Relaxed crystal structures

SrCaV2O6 (Pmc21), relaxed in r2SCAN:
{"group": "Pmc2_1", "cell": {"a": 7.585, "b": 5.4, "c": 5.387}, "sites": [["Sr", "2a", 0, 0.75, 0.012], ["Ca", "2b", 0.5, 0.7549, 0.9948], ["V", "4c", 0.2543, 0.2534, 0.0063], ["O", "2a", 0, 0.7837, 0.5056], ["O", "2b", 0.5, 0.7004, 0.5101], ["O", "4c", 0.2349, 0.4889, 0.2674], ["O", "4c", 0.2785, 0.0116, 0.7444]]}

KSrV2O5F (P4/mmm), relaxed in r2SCAN:
{"group": "P4/mmm", "cell": {"a": 3.785, "c": 8.031}, "sites": [["Sr", "1c", 0.5, 0.5, 0], ["K", "1d", 0.5, 0.5, 0.5], ["V", "2g", 0, 0, 0.2356], ["O", "1a", 0, 0, 0], ["O", "4i", 0, 0.5, 0.2401], ["F", "1b", 0, 0, 0.5]]}

SrLaTi2O5F (Pmc21), relaxed in r2SCAN:
{"group": "Pmc2_1", "cell": {"a": 8.051, "b": 5.594, "c": 5.591}, "sites": [["Sr", "2a", 0, 0.7334, 0.015], ["La", "2b", 0.5, 0.7603, 0.9429], ["Ti", "4c", 0.2598, 0.2566, -0.0217], ["F", "2a", 0, 0.8252, 0.4721], ["O", "2b", 0.5, 0.6733, 0.4843], ["O", "4c", 0.2161, 0.4718, 0.2676], ["O", "4c", 0.2889, 0.0253, 0.694]]}

Sr7Ta4V2O21 (R32), relaxed in r2SCAN:
{"group": "R32", "cell": {"a": 5.579, "c": 48.245}, "sites": [["Sr", "3a", 0, 0, 0], ["Sr", "6c", 0, 0, 0.3801], ["Sr", "6c", 0, 0, 0.765], ["Sr", "6c", 0, 0, 0.1532], ["V", "6c", 0, 0, 0.6884], ["Ta", "6c", 0, 0, 0.0703], ["Ta", "6c", 0, 0, 0.4551], ["O", "9d", 0.5189, 0, 0], ["O", "18f", 0.808, 0.6646, 0.045], ["O", "18f", 0.2036, 0.3381, 0.0915], ["O", "18f", 0.4478, 0.0033, 0.1392]]}

Ba2Sr5Ta4V2O21 (R32), relaxed in r2SCAN:
{"group": "R32", "cell": {"a": 5.615, "c": 48.847}, "sites": [["Sr", "3a", 0, 0, 0], ["Sr", "6c", 0, 0, 0.3795], ["Sr", "6c", 0, 0, 0.7641], ["Ba", "6c", 0, 0, 0.1502], ["V", "6c", 0, 0, 0.688], ["Ta", "6c", 0, 0, 0.0691], ["Ta", "6c", 0, 0, 0.4534], ["O", "9d", 0.5098, 0, 0], ["O", "18f", 0.8201, 0.6645, 0.0443], ["O", "18f", 0.1832, 0.3369, 0.0903], ["O", "18f", 0.4899, 0.003, 0.1377]]}

Sr6CaTa4V2O21 (C2), relaxed in r2SCAN:
{"group": "C2", "cell": {"a": 9.684, "b": 5.574, "c": 16.321, "beta": 101.05}, "sites": [["Sr", "4c", 0.118, 0, 0.8617], ["Sr", "4c", 0.1536, 0.5018, 0.4597], ["Sr", "4c", 0.2329, 0.5025, 0.7054], ["Ca", "2a", 0, 0.5087, 0], ["Ta", "4c", 0.0438, 0.0021, 0.6357], ["Ta", "4c", 0.0718, 0.5015, 0.2097], ["V", "4c", 0.1882, 0.995, 0.066], ["O", "2a", 0, 0.9633, 0], ["O", "4c", 0.0086, 0.2683, 0.7256], ["O", "4c", 0.031, 0.7761, 0.2727], ["O", "4c", 0.0817, 0.7197, 0.5837], ["O", "4c", 0.1146, 0.5328, 0.8664], ["O", "4c", 0.1198, 0.222, 0.136], ["O", "4c", 0.1381, 0.2248, 0.5824], ["O", "4c", 0.1415, 0.0567, 0.417], ["O", "4c", 0.1477, 0.7236, 0.1301], ["O", "4c", 0.229, 0.3051, 0.0015], ["O", "4c", 0.2359, 0.964, 0.7268]]}

BaSr6Ta4V2O21 (C2), relaxed in r2SCAN:
{"group": "C2", "cell": {"a": 9.741, "b": 5.604, "c": 16.468, "beta": 101.28}, "sites": [["Ba", "2a", 0, 0, 0], ["Sr", "4c", 0.1194, 0.5027, 0.8591], ["Sr", "4c", 0.1532, 0.0027, 0.4598], ["Sr", "4c", 0.2335, 0.0037, 0.7037], ["Ta", "4c", 0.0436, 0.5034, 0.6333], ["Ta", "4c", 0.0712, 0.0041, 0.2144], ["V", "4c", 0.1859, 0.5083, 0.0699], ["O", "2a", 0, 0.4849, 0], ["O", "4c", 0.0034, 0.7716, 0.7207], ["O", "4c", 0.0294, 0.279, 0.2756], ["O", "4c", 0.0836, 0.2228, 0.5826], ["O", "4c", 0.1177, 0.0253, 0.859], ["O", "4c", 0.1195, 0.7357, 0.1398], ["O", "4c", 0.1361, 0.7278, 0.581], ["O", "4c", 0.1415, 0.5533, 0.419], ["O", "4c", 0.1471, 0.2452, 0.1366], ["O", "4c", 0.2352, 0.4739, 0.7246], ["O", "4c", 0.2417, 0.7276, 0.0026]]}

Sr7Ta4V2O21 (P1), relaxed in r2SCAN:
{"group": "P1", "cell": {"a": 5.594, "b": 5.614, "c": 16.324, "alpha": 99.67, "beta": 90, "gamma": 119.87}, "sites": [["Sr", "1a", 0, 0, 0], ["Sr", "1a", 0.0778, 0.1607, 0.246], ["Sr", "1a", 0.2298, 0.4691, 0.6925], ["Sr", "1a", 0.4655, 0.931, 0.3976], ["Sr", "1a", 0.6138, 0.2337, 0.8443], ["Sr", "1a", 0.6981, 0.3952, 0.0947], ["Sr", "1a", 0.848, 0.7004, 0.5406], ["Ta", "1a", 0.388, 0.7805, 0.1745], ["Ta", "1a", 0.5393, 0.0843, 0.6135], ["Ta", "1a", 0.7753, 0.5521, 0.3302], ["Ta", "1a", 0.924, 0.8542, 0.7675], ["V", "1a", 0.1567, 0.3194, 0.472], ["V", "1a", 0.302, 0.6159, 0.9194], ["O", "1a", 0.0022, 0.4533, 0.3972], ["O", "1a", 0.006, 0.5116, 0.9676], ["O", "1a", 0.0727, 0.7014, 0.2577], ["O", "1a", 0.0834, 0.2341, 0.8266], ["O", "1a", 0.1128, 0.7443, 0.8355], ["O", "1a", 0.1532, 0.4084, 0.121], ["O", "1a", 0.2617, 0.9673, 0.1193], ["O", "1a", 0.2665, 0.9823, 0.6986], ["O", "1a", 0.3193, 0.2001, 0.5558], ["O", "1a", 0.3458, 0.7116, 0.5466], ["O", "1a", 0.4567, 0.4599, 0.961], ["O", "1a", 0.4849, 0.4115, 0.4108], ["O", "1a", 0.5097, 0.9615, 0.9641], ["O", "1a", 0.536, 0.636, 0.267], ["O", "1a", 0.589, 0.7088, 0.8208], ["O", "1a", 0.607, 0.164, 0.2632], ["O", "1a", 0.7103, 0.8555, 0.1231], ["O", "1a", 0.7588, 0.9652, 0.6774], ["O", "1a", 0.7605, 0.4762, 0.686], ["O", "1a", 0.827, 0.2134, 0.5371], ["O", "1a", 0.9488, 0.9235, 0.4035]]}

Sr7Ti2Ta4O21 (R32), no spin, relaxed in r2SCAN:
{"group": "R32", "cell": {"a": 5.611, "c": 48.37}, "sites": [["Sr", "3a", 0, 0, 0], ["Sr", "6c", 0, 0, 0.3798], ["Sr", "6c", 0, 0, 0.7655], ["Sr", "6c", 0, 0, 0.1533], ["Ti", "6c", 0, 0, 0.6897], ["Ta", "6c", 0, 0, 0.0712], ["Ta", "6c", 0, 0, 0.4553], ["O", "9d", 0.5289, 0, 0], ["O", "18f", 0.8021, 0.6679, 0.0457], ["O", "18f", 0.2076, 0.3379, 0.092], ["O", "18f", 0.4454, 0.002, 0.1393]]}

Sr7Ti2Ta4O21 (P1), no spin, relaxed in r2SCAN:
{"group": "P1", "cell": {"a": 5.625, "b": 5.625, "c": 16.578, "alpha": 99.74, "beta": 90.04, "gamma": 119.96}, "sites": [["Sr", "1a", 0, 0, 0], ["Sr", "1a", 0.0797, 0.1612, 0.2416], ["Sr", "1a", 0.2316, 0.4619, 0.6929], ["Sr", "1a", 0.466, 0.9322, 0.3991], ["Sr", "1a", 0.6168, 0.2347, 0.8519], ["Sr", "1a", 0.6921, 0.3847, 0.0773], ["Sr", "1a", 0.8481, 0.6932, 0.5413], ["Ta", "1a", 0.3905, 0.7833, 0.1749], ["Ta", "1a", 0.5384, 0.0761, 0.6131], ["Ta", "1a", 0.7758, 0.5506, 0.3265], ["Ta", "1a", 0.922, 0.8427, 0.7643], ["Ti", "1a", 0.1568, 0.3126, 0.4688], ["Ti", "1a", 0.3044, 0.611, 0.9161], ["O", "1a", -0.0103, 0.4492, 0.4018], ["O", "1a", -0.0069, 0.5412, 0.963], ["O", "1a", 0.0921, 0.7172, 0.2663], ["O", "1a", 0.0662, 0.2161, 0.8178], ["O", "1a", 0.146, 0.7517, 0.8202], ["O", "1a", 0.1435, 0.4159, 0.1256], ["O", "1a", 0.2723, 0.9811, 0.1248], ["O", "1a", 0.2279, 0.9704, 0.68], ["O", "1a", 0.3462, 0.2049, 0.5445], ["O", "1a", 0.3403, 0.6983, 0.5391], ["O", "1a", 0.4198, 0.413, 0.9621], ["O", "1a", 0.4768, 0.4202, 0.407], ["O", "1a", 0.5487, 0.9686, 0.9627], ["O", "1a", 0.5497, 0.6482, 0.269], ["O", "1a", 0.6008, 0.672, 0.8175], ["O", "1a", 0.6187, 0.1732, 0.2666], ["O", "1a", 0.7085, 0.8514, 0.126], ["O", "1a", 0.7119, 0.9249, 0.6751], ["O", "1a", 0.7555, 0.4551, 0.6791], ["O", "1a", 0.8409, 0.1947, 0.5382], ["O", "1a", 0.9571, 0.9329, 0.4065]]}
